Relaxed surfaces of LiAgSn2O2H4F10 (P1)

Miller indices refer to the conventional cell with roughly a = 4.9 Å, b = 5.1 Å, c = 9.9 Å, alpha = 77.0°, beta = 81.6°, gamma = 86.0°. A slab's termination, or an adsorbate's site, needn't be the most stable one. Unless it was free, the lattice is the bulk crystal's, which may come from another functional.

A (001) slab (2 Ag, 20 F, 8 H, 2 Li, 4 O and 4 Sn atoms), relaxed in r2SCAN with the first 20 atoms held:
40
Lattice="4.865 0 0 0.3478 5.0684 0 0 0 32.6618" pbc="T T F"
H 4.041 3.797 11.851
F 2.19 1.764 12.246
O 4.471 3.362 12.648
H 0.27 3.936 13.084
Sn 3.049 2.44 13.855
F 1.872 4.014 13.853
F 4.211 0.859 14.033
H 0.794 1.161 14.718
O 1.628 1.507 15.137
F 3.959 3.138 15.433
H 1.372 2.108 15.892
Ag 2.934 4.833 16.769
F 1.457 2.929 17.257
F 4.539 0.972 17.367
F 3.939 3.468 18.709
Sn 0.471 2.081 18.772
F 1.862 0.669 18.976
F 1.435 3.152 20.098
Li 2.929 4.308 20.078
F 4.327 1.171 20.218
Ag 1.559 2.446 7.355
F 0.082 0.669 7.677
F 3.281 3.965 7.707
F 2.612 1.336 9.179
Sn 4.256 4.91 9.152
F 0.644 3.379 9.341
F 0.089 0.791 10.506
Li 1.47 2.066 10.569
F 3.186 4.039 10.565
H 0.289 0.637 21.371
F 3.764 3.951 21.759
O 0.817 0.365 22.173
H 1.049 1.225 22.612
F 0.92 2.667 23.214
Sn 4.756 4.326 23.415
F 3.339 0.863 23.788
H 3.248 2.378 24.367
O 3.39 3.322 24.626
H 2.518 3.784 24.743
F 1.152 4.685 24.865

A (001) slab (2 Ag, 20 F, 8 H, 2 Li, 4 O and 4 Sn atoms), relaxed in r2SCAN with the first 19 atoms held:
40
Lattice="4.865 0 0 0.3478 5.0684 0 0 0 32.3359" pbc="T T F"
Ag 1.471 2.681 12.118
F 4.86 0.778 12.606
F 3.425 3.889 12.716
F 2.476 1.317 14.058
Sn 4.222 4.997 14.121
F 0.747 3.586 14.325
F 4.838 1.001 15.447
Li 1.467 2.157 15.427
F 3.213 4.088 15.567
H 4.041 3.797 16.769
F 2.19 1.764 17.164
O 4.471 3.362 17.566
H 0.27 3.936 18.002
Sn 3.049 2.44 18.773
F 1.872 4.014 18.772
F 4.211 0.859 18.951
H 0.794 1.161 19.636
O 1.628 1.507 20.055
F 3.959 3.138 20.351
O 2.252 1.414 7.509
H 1.843 2.313 7.516
F 1.068 3.872 7.624
H 3.202 1.506 7.783
F 4.6 1.336 8.469
Sn 1.256 0.174 8.896
F 3.121 4.041 9.253
H 4.385 4.207 10.129
F 1.958 1.349 10.284
O 0.438 4.421 10.461
H 0.347 5.029 11.254
H 1.388 2.084 20.852
Ag 2.94 4.8 21.694
F 1.429 2.884 22.161
F 4.583 0.924 22.259
F 3.949 3.41 23.622
Sn 0.473 2.013 23.724
F 1.961 0.698 23.804
Li 2.96 4.396 24.823
F 1.485 3.179 24.95
F 4.383 1.018 25.094

A (101) slab (3 Ag, 30 F, 12 H, 3 Li, 6 O and 6 Sn atoms), relaxed in r2SCAN with the first 20 atoms held:
60
Lattice="5.0803 0 0 1.9136 10.2038 0 0 0 27.716" pbc="T T F"
Li 2.252 8.518 11.752
F 1.483 6.865 12.275
F 4.114 5.339 12.532
H 4.379 2.471 12.648
F 1.91 9.888 13.057
F 2.219 1.355 13.173
F 4.298 8.09 13.31
H 5.364 3.395 13.536
O 4.782 2.584 13.552
Sn 5.275 6.407 13.694
F 1.109 4.665 14.036
Sn 0.729 0.911 14.376
H 4.065 8.925 14.521
F 6.41 7.342 14.987
Ag 3.109 3.741 15.126
F 3.962 6.083 15.157
O 3.66 9.513 15.228
F 4.312 0.638 15.626
F 1.488 2.093 15.731
H 4.278 9.705 15.964
F 6.075 8.262 7.601
F 3.733 6.513 8.186
Li 2.058 9.567 8.375
F 4.832 1.163 8.542
F 1.837 3.007 8.537
H 4.339 4.831 8.527
H 3.273 3.598 8.615
F 3.876 9.419 8.693
O 4.191 3.91 8.837
Sn 4.93 7.757 9.111
F 5.92 6.119 9.535
Sn 5.478 2.531 9.777
H 2.038 0.405 10.101
F 6.253 8.899 10.105
O 1.496 0.963 10.69
Ag 2.75 5.41 10.726
F 3.757 7.723 10.698
F 4.001 2.186 11.014
F 1.133 3.706 11.124
H 1.961 1.149 11.551
Li 2.64 6.696 16.522
F 1.57 5.162 16.723
F 4.386 3.521 17.057
H 4.709 0.835 17.251
F 2.293 8.264 17.529
F 4.461 9.963 17.693
F 4.167 6.149 17.881
O 5.142 0.938 18.132
H 0.655 1.745 18.101
Sn 5.474 4.67 18.249
F 1.502 3.012 18.492
Sn 2.995 9.438 18.922
H 4.208 7.15 19.093
F 1.385 5.889 19.357
Ag 3.399 2.003 19.653
O 4.181 7.932 19.712
F 4.39 4.025 19.764
H 5.113 8.231 19.868
F 6.502 9.102 20.018
F 1.792 0.481 20.251

A (011) slab (3 Ag, 30 F, 12 H, 3 Li, 6 O and 6 Sn atoms), relaxed in r2SCAN with the first 23 atoms held:
60
Lattice="4.865 0 0 -1.1146 10.004 0 0 0 28.6955" pbc="T T F"
Ag 0.357 4.796 11.799
F 1.982 7.733 12.048
Li 0.352 1.479 12.262
F -0.039 9.706 12.393
H 3.43 7.166 12.537
O -0.601 6.866 12.99
F 2.31 4.577 13.129
F 4.498 2.949 13.308
Sn 0.82 8.364 13.508
H 4.008 6.318 13.785
O 2.242 9.787 14.038
H 2.926 0.673 14.222
F 2.098 1.908 14.15
Sn 3.107 3.556 14.599
F 1.73 7.058 14.636
H 2.906 9.538 14.715
F 4.093 5.253 14.969
F -0.357 8.824 15.014
F 1.709 4.021 15.908
F 4.071 2.6 16.01
Ag 0.705 6.274 16.647
F 2.33 9.211 16.896
Li 0.7 2.957 17.11
F 1.805 6.464 7.256
H 3.171 5.825 7.693
F -0.279 8.386 7.689
O 4.05 5.502 8.035
Li 0.418 0.145 8.185
F 3.907 1.272 8.4
F 1.654 2.909 8.37
H 3.894 4.785 8.703
Sn 0.562 6.917 8.689
O 1.974 8.349 9.313
F 1.63 0.407 9.562
Sn 2.721 2.109 9.749
H 1.534 9.16 9.665
F 1.439 5.603 9.834
H 2.694 8.031 9.904
F 3.81 3.754 9.964
F -0.628 7.38 10.204
F 3.775 1.153 11.115
F 1.465 2.593 11.206
H 3.847 8.775 17.239
F 1.503 1.277 17.364
O -0.214 8.443 17.719
F -0.295 4.379 18.033
Sn 1.218 9.844 18.39
H -0.512 7.854 18.482
F 2.165 5.643 18.624
O 3.798 1.151 18.994
H 3.447 1.999 19.423
H 4.602 0.803 19.468
F -0.501 6.836 19.523
F 2.028 8.47 19.513
Sn 3.643 4.948 19.705
F 1.118 0.258 19.887
F 2.809 3.177 19.894
F 0.397 4.515 20.682
Ag 1.174 6.892 21.126
F 2.976 5.611 21.445

A (01-1) slab (3 Ag, 30 F, 12 H, 3 Li, 6 O and 6 Sn atoms), relaxed in r2SCAN with the first 24 atoms held:
60
Lattice="4.865 0 0 -1.8101 11.9875 0 0 0 26.4206" pbc="T T F"
H 1.116 6.872 11.031
F 3.745 0.026 11.129
H 3.083 3.118 11.246
H 3.66 1.61 11.295
O 3.916 2.575 11.27
F 1.634 3.847 11.418
F 0.288 7.657 11.988
F 2.688 8.95 12.335
F 1.383 1.357 12.393
Sn 0.472 3.037 12.787
Ag -1.453 11.256 12.942
F -0.387 4.728 13.216
F 0.5 10.052 13.546
F 2.261 6.559 13.641
Sn 1.297 8.263 13.584
F 4.16 2.09 14.044
O 1.894 3.445 14.249
H 2.558 2.751 14.445
Li 3.755 5.879 14.576
F -0.101 7.477 14.73
H 1.464 3.819 15.077
F 2.283 8.961 15.175
H 2.198 10.545 15.341
O 2.454 11.51 15.316
H 2.721 6.625 7.216
O 3.37 5.879 7.262
H 2.788 5.126 7.488
F 1.128 7.158 7.467
F -0.106 10.856 7.969
F 1.08 4.536 8.068
F 4.119 0.384 8.419
Sn 0.055 6.128 8.705
Ag 0.084 2.446 8.819
F -0.865 7.678 9.414
Sn 0.923 11.432 9.465
F 1.919 1.263 9.643
F 1.908 9.731 9.608
F 3.888 4.814 9.729
O 1.46 6.315 10.262
Li 3.407 9.14 10.442
H 1.774 5.462 10.615
F -0.402 10.636 10.751
H 3.427 0.05 15.23
F 1.972 0.757 15.496
F 0.743 4.523 16.202
F 3.197 5.561 16.356
Sn 0.69 0.16 16.861
F -0.162 1.924 16.904
F -0.312 10.383 16.93
Ag -1.163 8.08 16.965
Li -0.553 3.661 17.331
F 0.99 7.123 17.297
Sn 1.766 5.383 17.743
F 2.583 3.536 17.949
H 2.19 1.869 18.245
F 2.414 11.618 18.202
O 2.01 0.905 18.326
H 2.886 0.426 18.355
F 0.271 4.633 18.734
F 2.889 6.289 19.003
